Relaxed structures from a DFT study of these cases:
- W on Ga's site with added H near the interface of amorphous Al2O3 on amorphous InGa3Zn2O8
- W on Ga's site near the interface of amorphous Al2O3 on amorphous InGa3Zn2O8

They can include metastable forms and reference structures, such as a clean host or a free molecule. Learned potentials proposed many of the starting structures, and made any amorphous part.

A periodic cell (Al52Ga29HIn10O158WZn20), relaxed in r2SCAN:
271
Lattice="11 0 0 0 11 0 0 0 25.3497" pbc="T T T"
Ga 8.345 3.866 0.237
O 7.862 9.359 0.206
O 0.281 9.903 0.269
In 2.49 3.89 0.449
Zn 7.566 0.313 0.684
Zn 3.604 0.66 0.657
O 5.614 7.186 0.758
Ga 5.522 5.211 0.942
Ga 9.585 9.074 0.901
Ga 3.423 7.34 0.995
O 8.969 5.425 1.123
O 5.797 3.153 1.213
O 3.671 5.468 1.151
In 10.99 6.171 1.21
O 1.508 7.729 1.179
O 2.999 2.263 1.657
O 8.911 2.778 1.651
Zn 10.864 2.853 1.7
O 3.295 10.084 1.704
O 0.35 0.976 1.773
Zn 1.436 9.718 1.89
O 6.257 0.298 2.142
O 8.985 10.537 2.102
O 0.811 4.426 2.267
O 9.862 7.766 2.289
Ga 6.006 2.029 2.61
Zn 8.315 6.345 2.735
O 6.006 5.453 2.776
O 3.938 7.821 2.779
O 7.272 7.952 3.095
Ga 10.264 0.359 3.161
Ga 5.633 7.231 3.272
Ga 2.812 1.966 3.432
Zn 8.641 3.553 3.355
Ga 3.871 9.838 3.421
In 7.292 9.971 3.421
O 0.374 9.807 3.598
O 0.999 6.689 3.783
O 4.634 2.48 3.859
Zn 4.789 4.503 3.891
Ga 10.744 8.017 3.897
Ga 1.289 4.788 4.021
O 2.866 0.299 4.119
O 7.182 2.29 4.065
O 9.973 1.872 4.274
O 8.686 5.18 4.275
Zn 2.815 7.114 4.308
O 5.428 9.782 4.408
O 1.749 2.924 4.538
O 3.132 5.188 4.652
O 8.697 10.657 4.855
O 5.219 7.187 5.134
O 2.978 8.885 5.067
Zn 1.611 10.297 5.119
Ga 8.351 1.462 5.304
Ga 5.568 2.36 5.534
O 5.907 4.201 5.614
O 10.078 7.903 5.577
Zn 10.688 2.956 5.835
O 0.539 4.711 5.762
Ga 4.658 8.805 5.928
In 7.794 5.021 6.187
O 6.716 1.032 6.315
Zn 4.793 5.8 6.351
O 8.741 2.899 6.497
In 2.472 3.81 6.465
In 9.373 9.588 6.545
Zn 10.751 6.272 6.599
O 4.093 2.36 6.692
O 0.566 10.207 6.705
O 7.251 9.084 7.121
O 4.806 10.407 7.066
O 0.942 2.508 7.409
O 9.168 5.742 7.486
O 6.276 5.978 7.63
O 1.283 6.992 7.584
Zn 1.376 0.632 7.729
O 3.646 5.047 7.717
O 4.196 8.05 7.732
W 6.581 10.648 7.737
O 8.726 0.318 7.885
Ga 0.825 8.686 7.885
Ga 4.379 1.885 8.43
In 8.083 2.365 8.517
O 10.061 8.998 8.546
Ga 3.769 9.735 8.643
Zn 2.854 6.605 8.73
O 3.105 0.628 8.764
O 6.104 1.25 8.842
Ga 5.39 4.758 8.912
In 6.068 7.657 8.886
O 1.995 9.41 9.032
Ga 0.377 2.81 9.188
O 7.101 4.053 9.187
H 7.446 10.234 9.169
Zn 8.757 5.242 9.288
O 5.507 9.77 9.424
O 0.236 0.878 9.575
O 4.428 3.248 9.649
O 9.683 3.341 9.554
Ga 9.582 10.9 9.68
O 1.616 4.015 9.835
O 4.791 6.242 9.937
O 7.775 7.255 9.97
Ga 9.469 7.966 9.993
Zn 1.9 0.046 10.342
O 10.147 6.321 10.34
O 8.296 1.099 10.488
Zn 6.41 0.389 10.684
O 2.279 6.903 10.749
Ga 3.044 3.348 10.847
O 9.739 9.525 11.037
In 0.755 5.437 11.232
O 3.071 9.831 11.303
O 2.407 1.722 11.467
In 9.19 2.652 11.684
Ga 4.255 6.413 11.741
Zn 7.732 6.316 11.78
Ga 2.199 8.376 11.949
O 5.311 1.087 12.086
O 0.02 3.574 12.09
O 3.512 4.659 12.068
O 8.21 4.505 12.157
O 5.96 7.004 12.319
Zn 3.683 0.191 12.537
O 10.28 1.078 12.828
Ga 1.058 1.537 12.787
Ga 9.81 9.126 12.877
O 8.438 7.861 12.968
O 0.612 8.365 13.003
O 3.447 7.526 13.059
O 0.698 5.676 13.334
Ga 6.185 1.917 13.443
O 1.971 0.043 13.489
Ga 6.668 8.276 13.51
O 8.032 2.142 13.624
O 5.997 3.725 13.7
Al 7.845 4.119 13.842
Zn 4.111 4.156 13.789
O 6.535 10.076 13.766
Al 0.182 4.086 13.87
O 1.389 2.783 14.041
Al 0.735 7.107 14.299
O 9.704 10.043 14.466
Ga 9.448 0.965 14.589
O 9.548 4.048 14.599
O 7.504 5.637 14.794
Al 3.748 7.538 14.873
O 4.201 5.732 15.035
O 5.518 1.392 15.138
O 5.776 7.636 15.092
O 3.407 9.347 15.125
Al 2.035 10.496 15.142
O 2.097 6.858 15.338
O 10.348 7.316 15.332
Al 6.479 10.868 15.314
O 3.314 3.455 15.531
Al 5.884 5.811 15.626
Al 8.79 6.524 15.723
Al 1.518 2.529 15.819
O 8.068 0.405 15.911
O 10.569 1.927 15.893
O 0.848 4.316 15.855
Al 2.545 5.162 15.868
Al 9.976 9.023 15.972
O 0.715 9.68 16.041
O 2.336 0.97 16.05
O 8.295 8.24 16.107
Al 4.816 2.728 16.186
Al 9.857 3.594 16.381
O 5.851 4.152 16.493
O 5.778 9.828 16.527
Al 6.627 8.237 16.742
Al 4.112 9.397 16.766
O 9.042 5.216 16.932
O 8.156 2.902 16.957
O 4.103 7.676 17.022
O 6.728 6.398 17.182
Al 7.373 4.452 17.366
Al 8.036 1.24 17.477
O 2.65 5.318 17.616
O 4.383 1.975 17.679
O 2.961 10.228 17.681
O 1.63 2.598 17.768
Al 1.21 9.652 17.772
Al 2.761 1.056 17.923
Al 2.931 6.995 18.148
O 10.265 9.149 18.097
O 10.41 3.504 18.192
O 1.478 7.987 18.24
O 6.613 0.646 18.337
Al 1.277 4.36 18.358
O 9.441 0.848 18.481
Al 0.005 1.833 18.523
O 6.925 8.565 18.472
O 0.978 0.244 18.575
O 0.211 5.762 18.591
Al 9.55 5.091 18.948
Al 7.332 6.862 18.935
Al 10.835 7.467 18.957
O 7.597 4.808 19.087
O 9.079 6.899 19.085
Al 5.215 1.587 19.223
Al 9.539 10.278 19.341
Al 6.461 10.092 19.387
O 4.806 9.379 19.649
O 3.47 0.972 19.685
O 3.541 6.816 19.775
O 6.047 2.937 20.134
O 1.97 4.262 20.078
O 6.045 6.464 20.096
O 0.555 1.925 20.24
O 8.047 10.107 20.227
Al 1.075 0.178 20.469
Al 6.232 4.723 20.529
O 5.792 0.487 20.628
Al 4.989 7.854 20.632
O 2.189 9.762 20.588
O 9.871 4.723 20.668
O 0.267 7.521 20.68
Al 3.863 10.499 20.675
Al 3.025 5.514 20.826
O 10.529 10.346 20.766
Al 1.388 3.044 21.251
O 4.453 4.625 21.401
Al 6.652 1.84 21.486
Al 0.122 5.846 21.532
Al 1.813 8.168 21.53
O 6.33 8.609 21.614
O 1.877 6.262 21.93
O 3.676 8.2 21.884
Al 7.698 9.585 21.89
O 8.336 2.356 21.962
O 7.272 4.89 22.033
Al 8.963 4.225 22.143
O 1.094 0.43 22.266
O 2.769 2.469 22.263
O 0.472 3.976 22.396
O 3.997 10.937 22.484
Al 10.714 10.193 22.585
Al 4.208 3.418 22.68
O 9.186 9.061 22.71
O 5.703 2.482 22.848
O 9.854 6.035 22.765
O 7.192 0.111 22.85
Al 2.567 0.838 23.044
O 0.911 8.853 23.03
Al 8.532 1.377 23.454
Al 6.652 5.761 23.453
O 5.08 6.39 23.463
Al 9.315 7.477 23.543
Al 4.287 7.911 23.483
Al 5.463 10.796 23.518
O 10.026 0.482 23.871
O 9.307 3.758 23.943
O 7.651 7.106 24.048
Al 0.073 3.965 24.074
O 5.453 9.14 24.151
O 4.097 3.494 24.444
O 2.958 8.022 24.631
O 2.145 0.57 24.697
Al 5.753 2.595 24.768
O 6.68 4.567 24.833
Al 1.133 8.401 24.771
O 5.174 0.863 24.887
O 7.585 1.92 24.862
O 0.979 5.17 24.967
O 10.348 7.707 24.969
O 0.523 2.599 25.104
Al 6.643 8.187 25.072
Al 0.437 0.757 25.237

A periodic cell (Al52Ga29HIn10O158WZn20, charge +3, net moment 1 μB), relaxed in r2SCAN:
271
Lattice="11 0 0 0 11 0 0 0 25.3497" pbc="T T T"
Ga 8.433 3.688 0.089
O 7.842 9.28 0.177
O 0.365 9.912 0.249
In 2.468 3.741 0.311
Zn 7.333 0.188 0.623
Zn 3.642 0.671 0.733
O 9.035 5.338 0.844
Ga 9.605 9.128 0.807
Ga 5.682 5.108 0.95
O 6.352 6.938 1.069
Ga 3.19 7.155 1.137
O 5.789 3.12 1.194
O 3.754 5.337 1.24
In 10.951 6.13 1.201
O 1.431 7.702 1.33
O 8.918 2.788 1.64
O 0.385 0.98 1.688
Zn 10.871 2.868 1.706
O 3.032 2.321 1.778
O 3.309 10.1 1.809
Zn 1.44 9.777 1.904
Zn 8.175 6.516 2.148
O 8.966 10.488 2.071
O 9.782 7.786 2.194
O 6.274 0.356 2.275
O 0.687 4.484 2.398
Ga 6.045 2.116 2.665
O 3.974 7.677 2.783
O 5.885 5.268 2.936
Ga 10.287 0.333 3.038
Zn 8.562 3.846 3.162
Zn 4.122 4.538 3.21
Ga 5.659 7.091 3.249
In 7.312 9.923 3.419
O 7.338 7.831 3.489
Ga 3.883 9.881 3.516
Ga 2.826 1.975 3.56
O 0.337 9.774 3.61
Ga 10.542 8.041 3.848
O 4.651 2.66 3.896
O 8.802 5.524 3.868
O 7.261 2.589 4.005
O 10.068 1.811 4.111
Ga 1.099 4.859 4.136
O 0.836 6.779 4.063
O 2.849 0.308 4.227
Zn 2.703 7.152 4.38
O 5.462 9.674 4.398
O 1.72 2.939 4.635
O 2.99 5.238 4.604
O 8.649 10.662 4.846
Ga 8.407 1.508 5.052
O 3.07 8.864 5.083
Zn 1.58 10.236 5.161
In 7.812 6.56 5.345
O 5.568 7.111 5.304
Ga 5.692 2.752 5.491
O 9.608 7.901 5.459
Zn 10.968 2.664 5.744
O 0.452 4.664 5.897
O 6.667 1.214 6.029
Ga 4.771 8.808 6
O 6.513 4.271 6.166
O 9.161 2.359 6.512
In 2.474 3.952 6.521
Zn 5.126 5.69 6.513
Zn 10.697 6.308 6.605
In 9.25 9.649 6.612
O 4.199 2.696 6.664
O 0.42 10.223 6.664
O 4.619 10.593 6.882
O 6.982 9.24 7.045
O 8.839 5.851 7.097
O 1.256 7.099 7.438
O 1.114 2.463 7.484
In 8.167 3.845 7.505
W 6.435 10.963 7.458
H 8.839 1.054 7.618
O 3.674 5.252 7.701
O 4.096 8.284 7.828
O 8.494 0.171 7.891
Ga 0.803 8.759 7.917
Zn 1.235 0.581 7.971
O 6.247 6.339 8.046
Ga 4.449 2.188 8.401
O 10.01 8.693 8.368
Ga 3.76 10.083 8.529
O 6.17 1.513 8.614
Zn 2.789 6.741 8.717
O 1.911 9.849 8.842
O 3.24 0.918 8.873
Zn 8.173 6.222 8.93
O 9.736 3.697 8.994
Ga 0.371 2.943 9.181
Ga 5.372 5.045 9.155
In 5.792 8.055 9.158
O 5.6 10.153 9.312
O 7.187 4.384 9.377
O 4.469 3.49 9.706
O 0.311 1.135 9.825
O 1.601 4.214 9.802
O 7.641 7.856 10.003
O 4.578 6.492 10.106
Ga 9.403 8.392 10.054
O 9.704 6.574 10.427
Zn 2.277 0.35 10.525
Zn 6.453 0.722 10.476
O 1.787 7.176 10.483
O 8.3 1.38 10.72
In 8.624 3.458 10.786
Ga 3.009 3.576 10.861
Ga 9.938 0.635 11.039
In 0.448 5.607 10.997
O 9.879 9.745 11.2
O 3.188 9.8 11.256
O 2.459 1.984 11.56
O 10.598 3.649 11.666
Zn 7.959 6.577 11.818
Ga 2.171 8.385 11.855
O 5.394 1.024 12.036
Ga 4.438 6.428 11.963
O 3.57 4.775 12.129
O 8.07 4.734 12.252
O 6.086 7.103 12.344
O 10.556 0.891 12.764
Zn 4.199 10.625 12.796
Ga 1.33 1.445 12.931
O 3.424 7.56 13.012
O 8.447 8.062 13.034
O 0.652 8.357 13.03
Ga 9.93 9.182 13.008
O 0.495 5.615 13.127
Ga 6.239 1.836 13.426
Al 10.858 3.988 13.404
O 2.27 10.982 13.497
O 6.009 3.642 13.644
Ga 6.675 8.313 13.627
O 8.067 2.096 13.731
Zn 4.146 4.082 13.801
O 6.135 10.073 13.814
Al 7.823 4.063 13.873
O 1.133 2.895 13.994
Al 0.673 6.971 14.204
O 9.546 4.076 14.58
O 9.7 10.098 14.567
Ga 9.347 0.988 14.66
O 7.473 5.578 14.848
Al 3.69 7.461 14.893
O 4.222 5.692 15.004
O 5.434 1.382 15.119
O 5.793 7.608 15.146
O 3.424 9.265 15.121
O 2.046 6.692 15.212
Al 2.061 10.424 15.163
O 10.327 7.269 15.269
Al 6.344 10.875 15.399
O 3.244 3.402 15.469
Al 5.869 5.782 15.684
Al 8.797 6.453 15.726
Al 1.378 2.499 15.815
O 7.961 0.346 15.94
O 10.512 1.903 15.871
Al 2.512 5.076 15.883
O 2.233 0.949 16.006
Al 9.99 8.961 16.023
O 0.739 9.576 16.038
O 8.305 8.181 16.11
Al 4.753 2.701 16.187
O 0.832 4.238 16.204
Al 9.892 3.598 16.397
O 5.813 4.106 16.515
O 5.753 9.769 16.606
Al 6.662 8.195 16.78
Al 4.096 9.301 16.781
O 8.15 2.855 16.936
O 9.047 5.176 16.959
O 4.027 7.584 16.981
O 6.714 6.352 17.238
Al 7.371 4.391 17.371
Al 8.021 1.204 17.498
O 2.7 5.265 17.619
O 2.931 10.178 17.628
O 4.326 1.908 17.661
O 1.578 2.469 17.82
Al 1.191 9.563 17.782
Al 2.704 0.991 17.915
O 10.254 9.063 18.096
Al 1.266 4.283 18.249
Al 2.933 6.919 18.187
O 10.343 3.413 18.269
O 1.473 7.908 18.288
O 6.594 0.612 18.37
O 9.423 0.766 18.497
O 6.974 8.519 18.499
O 0.96 0.136 18.614
Al 10.986 1.761 18.605
O 0.222 5.661 18.694
Al 9.555 4.991 19.022
Al 7.351 6.808 18.964
Al 10.843 7.371 19.027
O 7.594 4.703 19.111
Al 5.161 1.518 19.202
O 9.089 6.805 19.154
Al 6.475 10.04 19.39
Al 9.542 10.2 19.364
O 3.45 0.87 19.68
O 4.848 9.278 19.703
O 3.595 6.762 19.791
O 2.061 4.161 20.014
O 5.974 2.862 20.149
O 6.088 6.405 20.145
O 0.567 1.82 20.305
O 8.043 10.031 20.275
Al 1.123 0.069 20.491
Al 6.237 4.651 20.509
O 5.742 0.393 20.639
O 2.256 9.65 20.642
Al 5.018 7.774 20.7
Al 3.915 10.435 20.702
O 9.834 4.653 20.787
Al 3.07 5.423 20.791
O 0.269 7.422 20.753
O 10.563 10.25 20.776
Al 1.495 2.961 21.203
Al 6.586 1.733 21.457
O 4.511 4.63 21.494
Al 0.224 5.705 21.563
Al 1.863 8.053 21.565
O 6.338 8.484 21.756
O 8.294 2.134 21.889
O 1.963 6.185 21.905
Al 7.733 9.45 21.927
Al 8.856 3.88 22.037
O 7.271 4.748 22.024
O 3.735 8.034 21.998
O 2.867 2.337 22.196
O 1.152 0.306 22.306
O 0.691 3.947 22.368
Al 10.77 10.093 22.586
O 4.042 10.811 22.555
Al 4.243 3.323 22.659
O 9.26 8.954 22.708
O 5.721 2.367 22.862
O 7.205 10.943 22.924
Al 2.623 0.764 23.049
O 10.281 5.92 23.057
O 0.975 8.761 23.068
Al 8.527 1.204 23.434
Al 6.741 5.649 23.458
Al 9.482 7.377 23.53
Al 4.293 7.83 23.617
Al 5.493 10.651 23.593
O 9.342 3.616 23.774
O 10.063 0.411 23.863
O 5.277 6.438 23.936
O 7.808 6.979 23.941
Al 0.047 4.241 23.951
O 5.437 9.035 24.333
O 4.127 3.416 24.425
O 2.217 0.7 24.735
Al 5.803 2.534 24.748
O 7.628 1.838 24.842
O 6.741 4.402 24.776
O 2.95 7.886 24.776
Al 1.139 8.367 24.809
O 5.271 0.765 24.975
O 1.104 5.22 25.026
O 10.386 7.726 25.009
Al 6.731 7.978 24.991
O 0.505 2.725 25.069
Al 0.463 0.825 25.166

A periodic cell (Al52Ga29HIn10O158WZn20, charge +2), relaxed in r2SCAN:
271
Lattice="11 0 0 0 11 0 0 0 25.3497" pbc="T T T"
Ga 8.343 3.815 0.245
O 7.849 9.354 0.23
O 0.251 9.905 0.275
In 2.501 3.896 0.436
Zn 7.482 0.282 0.668
Zn 3.599 0.685 0.652
Ga 5.55 5.206 0.945
O 5.814 7.168 0.95
Ga 9.565 9.07 0.916
Ga 3.262 7.307 1.045
O 3.69 5.484 1.148
O 5.796 3.136 1.227
O 8.921 5.382 1.181
In 10.916 6.15 1.183
O 1.42 7.728 1.215
O 2.986 2.288 1.678
O 8.925 2.745 1.683
Zn 10.884 2.864 1.694
O 0.355 0.976 1.763
O 3.261 10.151 1.754
Zn 1.413 9.78 1.879
O 8.955 10.514 2.146
O 6.24 0.291 2.182
O 0.768 4.459 2.307
O 9.834 7.748 2.311
Ga 5.985 2.025 2.629
O 3.898 7.844 2.75
O 6.004 5.402 2.807
Zn 8.299 6.356 2.779
Ga 10.255 0.369 3.123
Ga 5.624 7.228 3.094
Zn 8.597 3.593 3.32
O 7.278 7.923 3.31
Ga 2.79 1.982 3.446
In 7.264 9.955 3.446
Ga 3.84 9.877 3.457
O 0.345 9.818 3.594
O 4.619 2.487 3.886
Zn 4.769 4.514 3.908
O 1.03 6.718 3.881
Ga 10.754 8.024 3.892
Ga 1.265 4.818 4.048
O 7.159 2.293 4.104
O 2.841 0.338 4.176
O 9.978 1.805 4.307
O 8.702 5.163 4.31
Zn 2.877 7.115 4.351
O 5.393 9.833 4.452
O 1.706 2.921 4.558
O 3.113 5.147 4.684
O 8.599 10.647 4.933
O 5.067 7.193 5.063
O 2.937 8.924 5.088
Zn 1.557 10.319 5.106
Ga 8.355 1.469 5.308
Ga 5.579 2.386 5.539
O 10.074 7.924 5.581
O 5.911 4.22 5.653
Zn 10.735 2.918 5.795
O 0.535 4.698 5.803
Ga 4.622 8.811 5.925
In 7.79 5.016 6.201
Zn 4.783 5.833 6.34
O 6.714 1.071 6.387
O 8.775 2.888 6.508
In 2.479 3.808 6.46
In 9.318 9.572 6.548
Zn 10.726 6.272 6.571
O 4.112 2.383 6.71
O 0.485 10.246 6.671
O 4.814 10.409 7.105
O 7.22 9.096 7.177
O 0.976 2.467 7.411
O 9.14 5.787 7.487
O 1.26 7.016 7.54
O 6.24 6.026 7.635
O 3.631 5.069 7.716
Zn 1.394 0.576 7.763
O 4.159 8.083 7.773
Ga 0.792 8.7 7.811
W 6.557 10.677 7.76
O 8.715 0.316 7.912
Ga 4.397 1.927 8.45
In 8.093 2.373 8.505
O 10.038 8.993 8.509
Zn 2.795 6.601 8.73
Ga 3.741 9.761 8.703
O 3.137 0.677 8.796
O 6.117 1.271 8.869
Ga 5.364 4.798 8.897
In 6.026 7.685 8.901
O 1.918 9.568 8.897
O 7.084 4.065 9.101
Ga 0.379 2.813 9.164
H 7.416 10.262 9.192
Zn 8.723 5.24 9.274
O 5.493 9.797 9.444
O 9.686 3.342 9.53
O 0.221 0.895 9.572
O 4.431 3.292 9.655
Ga 9.587 10.92 9.678
O 1.602 4.027 9.811
O 4.769 6.262 9.971
O 7.73 7.338 9.967
Ga 9.436 7.986 9.962
Zn 1.899 0.103 10.358
O 10.025 6.318 10.38
O 8.309 1.105 10.479
O 2.062 6.948 10.605
Zn 6.433 0.398 10.697
Ga 3.029 3.383 10.842
O 9.756 9.545 10.992
In 0.684 5.441 11.21
O 3.065 9.797 11.197
O 2.409 1.744 11.442
In 9.22 2.636 11.7
Zn 7.872 6.331 11.779
Ga 4.435 6.351 11.814
Ga 2.205 8.319 11.865
O 5.316 1.049 12.079
O 0.038 3.571 12.075
O 8.223 4.482 12.12
O 3.538 4.671 12.064
O 6.085 6.961 12.356
Zn 3.712 0.108 12.511
O 10.314 1.055 12.798
Ga 1.089 1.534 12.789
O 8.511 7.888 12.931
Ga 9.869 9.162 12.855
O 3.497 7.511 12.958
O 0.646 8.378 12.966
O 0.659 5.693 13.298
O 2.007 0.023 13.443
Ga 6.194 1.901 13.434
Ga 6.755 8.271 13.538
O 8.046 2.117 13.582
O 6.007 3.712 13.646
O 6.572 10.073 13.747
Zn 4.112 4.116 13.792
Al 7.852 4.121 13.816
Al 0.203 4.095 13.88
O 1.424 2.79 14.015
Al 0.73 7.118 14.274
O 9.729 10.05 14.451
Ga 9.463 0.96 14.583
O 9.55 4.025 14.573
O 7.522 5.645 14.76
Al 3.772 7.533 14.814
O 4.224 5.73 14.986
O 5.532 1.386 15.121
O 5.788 7.638 15.069
O 3.43 9.336 15.07
Al 2.054 10.488 15.114
O 2.123 6.858 15.264
O 10.359 7.317 15.326
Al 6.5 10.863 15.303
O 3.332 3.456 15.523
Al 5.901 5.812 15.605
Al 8.8 6.522 15.722
Al 1.536 2.531 15.804
O 0.864 4.326 15.795
Al 2.558 5.173 15.845
O 8.086 0.403 15.9
O 10.585 1.928 15.858
O 2.35 0.966 16.016
Al 9.988 9.023 15.972
O 0.737 9.67 16.011
O 8.294 8.245 16.069
Al 4.832 2.723 16.181
Al 9.851 3.579 16.369
O 5.87 4.15 16.459
O 5.788 9.825 16.507
Al 6.635 8.235 16.733
Al 4.122 9.383 16.724
O 8.161 2.893 16.948
O 9.051 5.203 16.914
O 4.115 7.667 17
O 6.746 6.397 17.16
Al 7.381 4.446 17.359
Al 8.049 1.232 17.473
O 2.653 5.325 17.592
O 2.98 10.219 17.645
O 4.395 1.972 17.669
O 1.642 2.597 17.743
Al 1.226 9.646 17.746
Al 2.773 1.046 17.906
Al 2.951 6.996 18.146
O 10.27 9.146 18.063
O 10.421 3.493 18.174
O 1.489 7.982 18.224
O 6.622 0.646 18.332
Al 1.304 4.353 18.365
O 9.454 0.833 18.473
Al 0.018 1.823 18.52
O 6.937 8.565 18.457
O 1.003 0.235 18.558
O 0.227 5.745 18.601
Al 9.562 5.08 18.943
Al 7.343 6.86 18.926
Al 10.851 7.458 18.944
O 7.599 4.809 19.079
O 9.094 6.892 19.061
Al 5.22 1.591 19.219
Al 9.539 10.259 19.331
Al 6.472 10.094 19.369
O 3.482 0.964 19.671
O 4.834 9.371 19.682
O 3.548 6.814 19.777
O 6.031 2.952 20.141
O 2.002 4.245 20.076
O 6.061 6.474 20.099
O 0.577 1.911 20.229
O 8.046 10.081 20.231
Al 1.095 0.16 20.458
Al 6.241 4.734 20.534
O 5.801 0.496 20.631
O 2.222 9.75 20.604
O 9.865 4.716 20.667
O 0.274 7.522 20.67
Al 4.998 7.85 20.661
O 10.545 10.33 20.745
Al 3.89 10.511 20.678
Al 3.031 5.515 20.835
Al 1.401 3.031 21.248
Al 6.643 1.856 21.487
O 4.467 4.664 21.455
Al 0.118 5.846 21.515
Al 1.821 8.154 21.534
O 6.32 8.582 21.69
O 1.865 6.247 21.929
O 3.682 8.136 21.927
Al 7.693 9.57 21.897
O 8.328 2.351 21.978
O 7.27 4.893 22.046
Al 8.966 4.223 22.151
O 1.1 0.417 22.259
O 2.781 2.455 22.263
O 0.473 3.955 22.391
O 4.011 10.917 22.501
Al 10.718 10.184 22.566
Al 4.209 3.412 22.688
O 9.192 9.058 22.706
O 9.867 6.028 22.765
O 7.192 0.082 22.881
O 5.703 2.478 22.862
Al 2.571 0.822 23.04
O 0.905 8.841 23.036
Al 8.521 1.347 23.454
Al 6.657 5.747 23.479
Al 9.316 7.472 23.526
Al 4.268 7.9 23.541
Al 5.468 10.76 23.542
O 5.099 6.402 23.676
O 10.033 0.481 23.863
O 9.311 3.774 23.962
Al 0.077 3.967 24.066
O 7.668 7.09 24.057
O 5.428 9.12 24.23
O 4.096 3.476 24.457
O 2.142 0.565 24.698
O 2.921 8.017 24.685
Al 5.76 2.589 24.772
O 6.685 4.532 24.844
Al 1.09 8.403 24.777
O 5.201 0.845 24.915
O 7.598 1.913 24.878
O 0.979 5.168 24.982
O 10.319 7.699 24.979
O 0.527 2.606 25.111
Al 6.653 8.149 25.09
Al 0.424 0.761 25.209
